Relaxed structures from a DFT study of Ta on Ir's site at the 1/2⟨110⟩ edge dislocation in Ir (Fm-3m)

They can include metastable forms and reference structures, such as a clean host or a free molecule. Learned potentials proposed many of the starting structures, and made any amorphous part.

The defect in the dipole's cell (Ir743Ta), relaxed in PBEsol with the first 506 atoms held:
744
Lattice="42.242 0 0 0.0701 26.5451 2.3458 0 0 9.383" pbc="T T T"
Ir 2.668 1.22 0.73
Ir 16.853 1.278 0.72
Ir 5.489 1.352 0.706
Ir 8.315 1.439 0.677
Ir 11.181 1.449 0.669
Ir 14.026 1.4 0.69
Ir 28.224 7.383 0.734
Ir 30.926 7.353 0.733
Ir 33.63 7.372 0.733
Ir 36.332 7.435 0.734
Ir 25.526 7.457 0.736
Ir 39.026 7.532 0.736
Ir 22.84 7.565 0.741
Ir 41.702 7.654 0.747
Ir 39.303 0.955 0.769
Ir 42.103 1.085 0.75
Ir 20.177 7.7 0.76
Ir 2.107 7.796 0.775
Ir 17.555 7.863 0.803
Ir 4.707 7.96 0.83
Ir 7.276 8.044 0.896
Ir 9.841 8.022 0.949
Ir 12.414 8.031 0.931
Ir 14.977 8.009 0.867
Ir 6.8 3.602 1.431
Ir 9.733 3.622 1.377
Ir 12.665 3.618 1.392
Ir 37.836 3.08 1.538
Ir 21.181 3.238 1.515
Ir 40.616 3.198 1.523
Ir 1.162 3.329 1.503
Ir 18.383 3.382 1.49
Ir 3.962 3.468 1.474
Ir 15.565 3.534 1.456
Ir 26.924 9.634 1.507
Ir 29.598 9.582 1.502
Ir 32.273 9.576 1.502
Ir 34.949 9.616 1.505
Ir 24.257 9.728 1.515
Ir 37.622 9.698 1.511
Ir 40.283 9.813 1.522
Ir 0.686 9.95 1.541
Ir 21.604 9.854 1.529
Ir 40.096 16.521 1.542
Ir 35.063 2.984 1.55
Ir 18.97 10.005 1.554
Ir 3.313 10.1 1.57
Ir 5.931 10.223 1.606
Ir 13.737 10.248 1.623
Ir 16.351 10.158 1.589
Ir 8.541 10.271 1.633
Ir 11.137 10.272 1.638
Ir 0.492 16.664 1.564
Ir 3.149 16.787 1.577
Ir 16.514 16.827 1.579
Ir 5.818 16.881 1.584
Ir 8.494 16.936 1.588
Ir 11.169 16.945 1.59
Ir 13.844 16.908 1.586
Ir 8.284 5.759 2.011
Ir 11.192 5.761 1.983
Ir 14.15 5.728 2.069
Ir 17.116 5.632 2.23
Ir 5.264 5.703 2.182
Ir 30.916 5.138 2.314
Ir 25.435 5.249 2.306
Ir 28.178 5.171 2.312
Ir 33.652 5.159 2.313
Ir 36.393 5.227 2.308
Ir 39.138 5.327 2.3
Ir 22.684 5.359 2.296
Ir 41.892 5.447 2.288
Ir 19.923 5.49 2.277
Ir 2.424 5.579 2.26
Ir 36.253 11.873 2.282
Ir 38.904 11.98 2.296
Ir 41.544 12.115 2.315
Ir 20.355 12.164 2.323
Ir 1.937 12.261 2.339
Ir 38.68 18.671 2.3
Ir 41.312 18.822 2.337
Ir 40.864 25.39 2.347
Ir 1.424 25.523 2.329
Ir 4.221 25.648 2.309
Ir 18.241 25.573 2.321
Ir 7.017 25.749 2.291
Ir 15.44 25.696 2.301
Ir 9.823 25.798 2.282
Ir 12.638 25.779 2.285
Ir 17.726 12.317 2.352
Ir 4.569 12.395 2.368
Ir 15.094 12.433 2.383
Ir 7.204 12.476 2.398
Ir 9.835 12.503 2.415
Ir 12.462 12.49 2.409
Ir 1.739 18.95 2.353
Ir 4.428 19.056 2.357
Ir 7.128 19.131 2.358
Ir 15.235 19.091 2.356
Ir 9.832 19.166 2.358
Ir 12.534 19.152 2.358
Ir 38.052 25.254 2.368
Ir 6.901 1.404 3.036
Ir 12.611 1.437 3.022
Ir 9.741 1.451 3.015
Ir 37.904 0.892 3.124
Ir 40.702 1.019 3.105
Ir 1.263 1.153 3.086
Ir 18.266 1.205 3.077
Ir 4.078 1.289 3.065
Ir 15.44 1.345 3.052
Ir 26.874 7.415 3.08
Ir 29.575 7.362 3.079
Ir 32.278 7.357 3.079
Ir 34.981 7.399 3.079
Ir 24.181 7.507 3.083
Ir 37.68 7.48 3.08
Ir 21.505 7.63 3.094
Ir 40.367 7.59 3.086
Ir 0.788 7.722 3.104
Ir 18.86 7.777 3.123
Ir 3.413 7.877 3.145
Ir 37.529 14.145 3.074
Ir 40.161 14.284 3.102
Ir 0.554 14.429 3.126
Ir 19.109 14.479 3.132
Ir 3.196 14.561 3.144
Ir 16.465 14.604 3.149
Ir 0.226 21.094 3.146
Ir 2.979 21.211 3.135
Ir 5.723 21.307 3.128
Ir 13.938 21.339 3.125
Ir 16.682 21.254 3.132
Ir 8.463 21.368 3.123
Ir 11.2 21.38 3.123
Ir 16.264 7.949 3.179
Ir 5.994 8.019 3.209
Ir 13.695 8.034 3.247
Ir 5.849 14.661 3.157
Ir 8.505 14.715 3.168
Ir 11.159 14.723 3.171
Ir 13.813 14.687 3.163
Ir 39.701 20.963 3.17
Ir 8.557 8.041 3.273
Ir 11.129 8.018 3.297
Ir 8.262 3.624 3.741
Ir 11.193 3.619 3.722
Ir 19.783 3.308 3.849
Ir 2.56 3.398 3.836
Ir 5.374 3.54 3.803
Ir 16.979 3.456 3.82
Ir 14.134 3.597 3.773
Ir 28.261 9.602 3.85
Ir 30.936 9.573 3.847
Ir 33.611 9.59 3.849
Ir 36.449 3.028 3.89
Ir 39.225 3.137 3.877
Ir 42.009 3.262 3.859
Ir 25.59 9.676 3.856
Ir 36.286 9.652 3.853
Ir 22.928 9.787 3.867
Ir 38.954 9.752 3.861
Ir 20.285 9.927 3.886
Ir 41.608 9.879 3.876
Ir 2.001 10.024 3.9
Ir 17.659 10.085 3.916
Ir 4.623 10.17 3.934
Ir 38.783 16.446 3.872
Ir 41.413 16.594 3.9
Ir 1.818 16.728 3.917
Ir 4.482 16.838 3.927
Ir 17.845 16.773 3.92
Ir 7.156 16.914 3.933
Ir 9.832 16.946 3.935
Ir 12.507 16.933 3.934
Ir 15.18 16.873 3.929
Ir 40.962 23.214 3.93
Ir 1.507 23.342 3.911
Ir 4.286 23.459 3.897
Ir 7.058 23.548 3.886
Ir 15.374 23.501 3.892
Ir 9.83 23.593 3.882
Ir 12.601 23.575 3.884
Ir 15.043 10.213 3.953
Ir 7.238 10.257 3.968
Ir 9.84 10.274 3.984
Ir 12.435 10.265 3.979
Ir 9.744 5.763 4.33
Ir 6.777 5.737 4.43
Ir 12.648 5.752 4.35
Ir 15.676 5.691 4.517
Ir 24.061 5.301 4.647
Ir 37.765 5.274 4.65
Ir 21.305 5.423 4.634
Ir 40.514 5.385 4.641
Ir 1.031 5.513 4.623
Ir 3.833 5.646 4.58
Ir 18.526 5.561 4.604
Ir 34.925 11.836 4.621
Ir 37.58 11.921 4.634
Ir 5.619 25.703 4.646
Ir 14.04 25.745 4.637
Ir 8.418 25.781 4.63
Ir 11.232 25.798 4.628
Ir 29.547 5.148 4.66
Ir 32.284 5.142 4.66
Ir 26.807 5.205 4.655
Ir 35.022 5.188 4.657
Ir 40.225 12.045 4.651
Ir 0.62 12.187 4.672
Ir 19.04 12.241 4.683
Ir 3.253 12.332 4.699
Ir 5.886 12.443 4.729
Ir 16.41 12.382 4.713
Ir 13.778 12.468 4.744
Ir 39.99 18.75 4.668
Ir 0.401 18.888 4.692
Ir 3.081 19.006 4.701
Ir 16.582 19.046 4.701
Ir 5.777 19.098 4.703
Ir 13.885 19.127 4.703
Ir 8.48 19.154 4.704
Ir 11.183 19.165 4.704
Ir 39.46 25.323 4.703
Ir 42.266 25.457 4.684
Ir 2.823 25.587 4.665
Ir 16.84 25.638 4.656
Ir 8.52 12.495 4.755
Ir 11.148 12.501 4.761
Ir 42.103 1.085 5.442
Ir 2.668 1.22 5.422
Ir 16.853 1.279 5.411
Ir 5.489 1.353 5.398
Ir 8.315 1.439 5.369
Ir 11.181 1.449 5.36
Ir 14.027 1.4 5.381
Ir 28.224 7.383 5.425
Ir 30.926 7.353 5.424
Ir 33.63 7.372 5.425
Ir 36.332 7.435 5.425
Ir 25.526 7.457 5.427
Ir 39.026 7.532 5.428
Ir 22.84 7.565 5.433
Ir 41.702 7.653 5.439
Ir 38.845 14.211 5.434
Ir 39.303 0.955 5.46
Ir 20.177 7.7 5.451
Ir 2.107 7.796 5.467
Ir 17.555 7.863 5.494
Ir 4.706 7.96 5.521
Ir 41.478 14.357 5.46
Ir 1.874 14.498 5.481
Ir 17.789 14.546 5.487
Ir 4.521 14.617 5.497
Ir 7.177 14.694 5.509
Ir 9.832 14.725 5.517
Ir 12.485 14.711 5.514
Ir 15.139 14.652 5.502
Ir 41.089 21.03 5.501
Ir 1.604 21.155 5.486
Ir 4.352 21.263 5.477
Ir 7.094 21.343 5.471
Ir 15.309 21.3 5.474
Ir 9.832 21.38 5.468
Ir 12.568 21.366 5.469
Ir 7.276 8.044 5.588
Ir 9.841 8.022 5.641
Ir 12.414 8.031 5.622
Ir 14.977 8.009 5.559
Ir 15.564 3.534 6.148
Ir 6.8 3.602 6.122
Ir 9.733 3.622 6.068
Ir 12.665 3.618 6.084
Ir 35.063 2.984 6.241
Ir 37.836 3.08 6.229
Ir 21.181 3.238 6.207
Ir 40.616 3.198 6.214
Ir 1.162 3.329 6.194
Ir 18.384 3.381 6.181
Ir 3.962 3.468 6.166
Ir 26.924 9.634 6.198
Ir 29.598 9.582 6.194
Ir 32.273 9.576 6.193
Ir 34.949 9.616 6.197
Ir 24.257 9.728 6.206
Ir 37.622 9.698 6.203
Ir 40.283 9.813 6.213
Ir 0.686 9.95 6.232
Ir 21.604 9.854 6.221
Ir 18.97 10.005 6.245
Ir 40.096 16.521 6.234
Ir 2.897 23.403 6.249
Ir 16.763 23.449 6.244
Ir 5.673 23.508 6.236
Ir 13.988 23.544 6.232
Ir 8.444 23.577 6.229
Ir 11.215 23.592 6.228
Ir 3.313 10.1 6.262
Ir 5.931 10.223 6.298
Ir 13.737 10.248 6.314
Ir 16.351 10.158 6.28
Ir 8.541 10.271 6.324
Ir 11.137 10.272 6.33
Ir 0.492 16.664 6.256
Ir 3.149 16.787 6.269
Ir 16.514 16.827 6.271
Ir 5.818 16.881 6.276
Ir 8.494 16.936 6.28
Ir 11.169 16.945 6.281
Ir 13.844 16.908 6.277
Ir 39.565 23.145 6.288
Ir 0.115 23.28 6.266
Ir 8.284 5.759 6.702
Ir 11.192 5.761 6.675
Ir 14.15 5.728 6.76
Ir 17.116 5.632 6.922
Ir 5.264 5.703 6.873
Ir 30.916 5.138 7.006
Ir 25.435 5.249 6.998
Ir 28.178 5.17 7.004
Ir 33.652 5.159 7.005
Ir 36.393 5.227 7
Ir 39.138 5.327 6.992
Ir 22.684 5.359 6.987
Ir 41.892 5.447 6.98
Ir 19.923 5.49 6.968
Ir 2.424 5.579 6.952
Ir 36.253 11.873 6.973
Ir 38.904 11.98 6.988
Ir 41.544 12.115 7.006
Ir 20.355 12.164 7.015
Ir 1.936 12.261 7.031
Ir 17.726 12.317 7.043
Ir 38.68 18.671 6.992
Ir 41.312 18.822 7.029
Ir 1.739 18.95 7.044
Ir 4.428 19.056 7.048
Ir 7.128 19.131 7.049
Ir 15.235 19.091 7.048
Ir 9.832 19.166 7.05
Ir 12.534 19.152 7.049
Ir 40.864 25.39 7.039
Ir 1.424 25.523 7.02
Ir 4.221 25.648 7.001
Ir 18.241 25.573 7.013
Ir 7.017 25.749 6.983
Ir 15.441 25.696 6.992
Ir 9.823 25.798 6.973
Ir 12.638 25.779 6.977
Ir 4.569 12.395 7.059
Ir 15.094 12.433 7.075
Ir 7.204 12.476 7.089
Ir 9.835 12.503 7.106
Ir 12.462 12.49 7.101
Ir 38.052 25.254 7.06
Ir 15.44 1.345 7.743
Ir 6.901 1.405 7.728
Ir 12.611 1.437 7.714
Ir 9.741 1.451 7.706
Ir 37.904 0.892 7.816
Ir 40.702 1.019 7.797
Ir 1.264 1.153 7.778
Ir 18.266 1.205 7.769
Ir 4.078 1.289 7.756
Ir 26.874 7.415 7.772
Ir 29.575 7.362 7.77
Ir 32.278 7.357 7.77
Ir 34.981 7.399 7.771
Ir 24.181 7.507 7.775
Ir 37.68 7.48 7.772
Ir 21.505 7.63 7.786
Ir 40.367 7.59 7.777
Ir 0.788 7.722 7.796
Ir 18.86 7.777 7.815
Ir 3.413 7.877 7.837
Ir 37.529 14.145 7.766
Ir 40.161 14.284 7.794
Ir 0.554 14.429 7.817
Ir 19.109 14.479 7.824
Ir 3.196 14.561 7.835
Ir 16.465 14.604 7.841
Ir 5.849 14.661 7.849
Ir 0.226 21.094 7.838
Ir 2.979 21.211 7.827
Ir 5.723 21.307 7.819
Ir 13.938 21.339 7.817
Ir 16.682 21.254 7.824
Ir 8.463 21.368 7.815
Ir 11.2 21.38 7.814
Ir 16.264 7.949 7.87
Ir 5.994 8.019 7.9
Ir 13.695 8.034 7.938
Ir 8.505 14.715 7.86
Ir 11.159 14.723 7.863
Ir 13.813 14.687 7.855
Ir 39.701 20.963 7.862
Ir 8.558 8.041 7.964
Ir 11.129 8.018 7.988
Ir 8.262 3.625 8.433
Ir 11.194 3.619 8.413
Ir 19.783 3.308 8.541
Ir 2.56 3.398 8.527
Ir 5.374 3.54 8.494
Ir 16.979 3.456 8.511
Ir 14.134 3.597 8.465
Ir 28.261 9.602 8.542
Ir 30.935 9.573 8.539
Ir 33.611 9.59 8.54
Ir 25.59 9.676 8.547
Ir 36.286 9.652 8.545
Ir 36.449 3.028 8.582
Ir 39.225 3.137 8.568
Ir 42.009 3.262 8.551
Ir 22.928 9.787 8.558
Ir 38.954 9.752 8.553
Ir 20.285 9.927 8.577
Ir 41.608 9.879 8.567
Ir 2.001 10.024 8.591
Ir 17.659 10.085 8.608
Ir 4.623 10.17 8.625
Ir 15.043 10.213 8.644
Ir 38.783 16.446 8.564
Ir 41.413 16.594 8.592
Ir 1.818 16.728 8.609
Ir 4.482 16.838 8.619
Ir 17.845 16.773 8.612
Ir 7.156 16.914 8.624
Ir 9.832 16.946 8.627
Ir 12.507 16.933 8.625
Ir 15.18 16.873 8.62
Ir 40.962 23.214 8.622
Ir 1.507 23.342 8.603
Ir 4.286 23.459 8.588
Ir 7.058 23.548 8.577
Ir 15.374 23.501 8.583
Ir 9.83 23.593 8.574
Ir 12.601 23.575 8.575
Ir 7.238 10.257 8.659
Ir 9.84 10.274 8.675
Ir 12.435 10.265 8.671
Ir 9.744 5.764 9.022
Ir 12.648 5.752 9.041
Ir 6.776 5.737 9.122
Ir 15.676 5.691 9.209
Ir 26.807 5.205 9.347
Ir 35.022 5.188 9.348
Ir 24.061 5.301 9.339
Ir 37.765 5.274 9.342
Ir 21.305 5.423 9.326
Ir 40.515 5.385 9.332
Ir 1.031 5.513 9.315
Ir 3.833 5.646 9.271
Ir 18.526 5.561 9.295
Ir 34.925 11.836 9.313
Ir 37.58 11.921 9.326
Ir 40.225 12.045 9.342
Ir 16.84 25.638 9.348
Ir 5.619 25.703 9.337
Ir 14.04 25.745 9.329
Ir 8.418 25.781 9.322
Ir 11.232 25.798 9.319
Ir 29.547 5.148 9.351
Ir 32.284 5.142 9.352
Ir 0.62 12.187 9.363
Ir 19.04 12.241 9.374
Ir 3.253 12.332 9.39
Ir 5.886 12.443 9.421
Ir 16.41 12.382 9.404
Ir 8.52 12.495 9.446
Ir 13.777 12.468 9.436
Ir 39.99 18.75 9.36
Ir 0.401 18.888 9.384
Ir 3.081 19.006 9.393
Ir 16.582 19.046 9.392
Ir 5.777 19.098 9.395
Ir 13.885 19.127 9.395
Ir 8.48 19.154 9.395
Ir 11.183 19.165 9.395
Ir 39.46 25.323 9.395
Ir 42.266 25.457 9.375
Ir 2.823 25.587 9.356
Ir 11.148 12.501 9.452
Ir 38.845 14.211 10.126
Ir 41.478 14.357 10.152
Ir 1.874 14.498 10.172
Ir 17.789 14.546 10.179
Ir 4.521 14.617 10.188
Ir 7.177 14.694 10.201
Ir 9.832 14.725 10.209
Ir 12.485 14.711 10.206
Ir 15.139 14.652 10.194
Ir 41.089 21.03 10.192
Ir 1.604 21.155 10.178
Ir 4.352 21.263 10.168
Ir 7.094 21.343 10.162
Ir 15.309 21.3 10.166
Ir 9.832 21.38 10.16
Ir 12.568 21.366 10.161
Ir 2.897 23.403 10.941
Ir 16.763 23.449 10.936
Ir 5.673 23.508 10.928
Ir 13.988 23.544 10.924
Ir 8.444 23.577 10.92
Ir 11.215 23.592 10.92
Ir 39.565 23.145 10.979
Ir 0.115 23.28 10.957
Ir 19.675 1.133 0.743
Ir 30.898 0.72 0.806
Ir 28.088 0.758 0.801
Ir 33.712 0.75 0.804
Ir 36.509 0.836 0.788
Ir 25.289 0.861 0.78
Ir 22.484 0.992 0.762
Ir 26.748 3.002 1.548
Ir 23.969 3.109 1.533
Ir 29.662 16.218 1.456
Ir 32.252 16.246 1.454
Ir 27.047 16.284 1.48
Ir 34.857 16.272 1.473
Ir 24.433 16.406 1.517
Ir 37.472 16.373 1.509
Ir 21.812 16.567 1.547
Ir 29.521 2.937 1.554
Ir 32.292 2.933 1.554
Ir 19.172 16.71 1.567
Ir 28.394 18.473 2.127
Ir 30.955 18.496 2.133
Ir 33.526 18.47 2.172
Ir 36.093 18.518 2.24
Ir 28.288 11.821 2.272
Ir 30.943 11.793 2.264
Ir 33.597 11.812 2.271
Ir 25.635 11.898 2.285
Ir 22.988 12.014 2.301
Ir 25.832 18.551 2.257
Ir 23.236 18.717 2.311
Ir 20.597 18.867 2.34
Ir 21.048 25.434 2.343
Ir 17.925 18.993 2.353
Ir 26.7 25.148 2.39
Ir 29.524 25.074 2.418
Ir 32.403 25.069 2.417
Ir 35.236 25.136 2.398
Ir 23.868 25.287 2.364
Ir 29.635 14.021 3.028
Ir 32.262 14.019 3.024
Ir 27.003 14.074 3.048
Ir 34.894 14.054 3.044
Ir 29.492 0.73 3.15
Ir 26.688 0.806 3.137
Ir 35.113 0.787 3.143
Ir 23.887 0.922 3.118
Ir 21.078 1.063 3.099
Ir 24.368 14.173 3.079
Ir 21.741 14.33 3.109
Ir 19.431 21.14 3.143
Ir 32.306 0.726 3.154
Ir 36.879 20.837 3.232
Ir 25.028 20.87 3.23
Ir 22.173 21.004 3.162
Ta 28.029 20.729 3.4
Ir 30.948 20.761 3.449
Ir 33.945 20.765 3.387
Ir 25.741 16.329 3.84
Ir 28.354 16.271 3.81
Ir 30.947 16.254 3.796
Ir 33.549 16.253 3.806
Ir 36.163 16.313 3.837
Ir 30.908 2.927 3.9
Ir 33.675 2.948 3.897
Ir 28.136 2.961 3.899
Ir 25.358 3.053 3.887
Ir 22.58 3.167 3.87
Ir 23.124 16.487 3.878
Ir 20.494 16.641 3.905
Ir 20.942 23.26 3.926
Ir 18.154 23.391 3.906
Ir 26.599 22.947 3.991
Ir 29.455 22.893 4.049
Ir 32.44 22.883 4.046
Ir 35.35 22.947 3.997
Ir 23.746 23.108 3.95
Ir 38.167 23.077 3.956
Ir 32.239 18.49 4.482
Ir 29.66 18.554 4.475
Ir 29.616 11.802 4.612
Ir 32.269 11.797 4.612
Ir 24.31 11.95 4.638
Ir 26.961 11.853 4.623
Ir 27.083 18.467 4.584
Ir 34.806 18.48 4.552
Ir 24.529 18.623 4.62
Ir 37.381 18.587 4.618
Ir 21.67 12.088 4.657
Ir 21.919 18.796 4.673
Ir 19.261 18.932 4.694
Ir 25.255 25.237 4.725
Ir 36.647 25.192 4.727
Ir 22.455 25.362 4.698
Ir 19.642 25.506 4.677
Ir 28.106 25.108 4.756
Ir 31.006 25.088 4.772
Ir 33.822 25.092 4.755
Ir 19.675 1.132 5.435
Ir 28.321 14.04 5.379
Ir 30.948 14.018 5.367
Ir 33.576 14.03 5.377
Ir 25.685 14.112 5.41
Ir 36.211 14.092 5.404
Ir 23.055 14.251 5.441
Ir 30.9 0.723 5.502
Ir 28.089 0.757 5.492
Ir 33.713 0.751 5.497
Ir 36.509 0.836 5.48
Ir 25.286 0.861 5.475
Ir 22.484 0.991 5.456
Ir 20.425 14.405 5.467
Ir 23.591 20.932 5.519
Ir 38.301 20.896 5.536
Ir 20.807 21.076 5.499
Ir 18.055 21.2 5.483
Ir 26.531 20.808 5.667
Ir 35.403 20.795 5.664
Ir 29.5 20.779 5.807
Ir 32.414 20.754 5.779
Ir 32.248 16.246 6.143
Ir 29.654 16.255 6.146
Ir 29.52 2.938 6.245
Ir 32.293 2.932 6.247
Ir 26.749 3.003 6.238
Ir 23.969 3.108 6.226
Ir 27.051 16.264 6.184
Ir 34.855 16.273 6.165
Ir 24.434 16.406 6.206
Ir 37.472 16.373 6.2
Ir 21.811 16.566 6.239
Ir 19.172 16.71 6.26
Ir 25.154 23.029 6.305
Ir 36.764 23.006 6.319
Ir 22.346 23.187 6.282
Ir 19.546 23.327 6.261
Ir 28.018 22.918 6.382
Ir 30.976 22.901 6.394
Ir 33.889 22.901 6.372
Ir 30.954 18.514 6.813
Ir 25.822 18.544 6.933
Ir 28.385 18.479 6.863
Ir 33.525 18.473 6.861
Ir 36.092 18.519 6.931
Ir 28.289 11.821 6.963
Ir 30.943 11.793 6.956
Ir 33.597 11.81 6.962
Ir 25.634 11.895 6.976
Ir 22.989 12.016 6.993
Ir 23.236 18.718 7.002
Ir 20.596 18.868 7.031
Ir 17.925 18.994 7.044
Ir 21.048 25.434 7.032
Ir 29.54 25.074 7.101
Ir 32.402 25.075 7.116
Ir 35.234 25.134 7.084
Ir 26.686 25.152 7.077
Ir 23.866 25.286 7.058
Ir 29.635 14.024 7.716
Ir 32.262 14.019 7.713
Ir 27.002 14.067 7.741
Ir 34.894 14.053 7.735
Ir 29.492 0.733 7.845
Ir 32.307 0.727 7.846
Ir 26.687 0.805 7.83
Ir 35.112 0.789 7.835
Ir 23.888 0.922 7.811
Ir 21.081 1.062 7.791
Ir 24.37 14.177 7.772
Ir 21.741 14.33 7.8
Ir 19.431 21.14 7.835
Ir 36.884 20.835 7.922
Ir 24.945 20.852 7.896
Ir 22.189 21.007 7.858
Ir 28.049 20.778 8.106
Ir 31.026 20.758 8.147
Ir 33.876 20.767 8.1
Ir 30.953 16.249 8.489
Ir 25.741 16.337 8.535
Ir 28.356 16.262 8.505
Ir 33.551 16.251 8.496
Ir 36.163 16.313 8.527
Ir 30.906 2.927 8.591
Ir 28.134 2.964 8.589
Ir 33.678 2.953 8.59
Ir 25.36 3.052 8.577
Ir 22.577 3.171 8.562
Ir 23.125 16.487 8.571
Ir 20.495 16.642 8.597
Ir 23.746 23.115 8.649
Ir 38.168 23.077 8.648
Ir 20.943 23.258 8.617
Ir 18.153 23.391 8.598
Ir 26.563 22.944 8.677
Ir 29.513 22.894 8.746
Ir 35.34 22.939 8.683
Ir 32.43 22.91 8.754
Ir 27.104 18.496 9.238
Ir 29.673 18.501 9.171
Ir 32.245 18.491 9.182
Ir 34.808 18.477 9.242
Ir 29.616 11.802 9.303
Ir 32.269 11.798 9.303
Ir 26.961 11.852 9.314
Ir 24.31 11.95 9.329
Ir 21.671 12.089 9.349
Ir 24.536 18.624 9.323
Ir 37.381 18.588 9.309
Ir 21.922 18.795 9.366
Ir 19.264 18.934 9.386
Ir 28.111 25.118 9.419
Ir 33.827 25.098 9.448
Ir 25.286 25.212 9.414
Ir 36.642 25.19 9.417
Ir 22.451 25.363 9.391
Ir 19.644 25.505 9.369
Ir 30.962 25.072 9.464
Ir 28.318 14.036 10.071
Ir 30.95 14.015 10.059
Ir 33.577 14.029 10.068
Ir 25.683 14.112 10.101
Ir 36.211 14.092 10.096
Ir 23.055 14.251 10.132
Ir 20.426 14.406 10.159
Ir 23.613 20.935 10.23
Ir 38.299 20.897 10.23
Ir 20.809 21.074 10.186
Ir 18.054 21.2 10.174
Ir 26.479 20.809 10.326
Ir 35.416 20.794 10.338
Ir 29.524 20.756 10.479
Ir 32.414 20.756 10.495
Ir 25.165 23.033 11.013
Ir 36.762 23.008 11.009
Ir 22.344 23.185 10.977
Ir 19.547 23.327 10.953
Ir 28.016 22.89 11.057
Ir 30.953 22.898 11.111
Ir 33.905 22.901 11.065
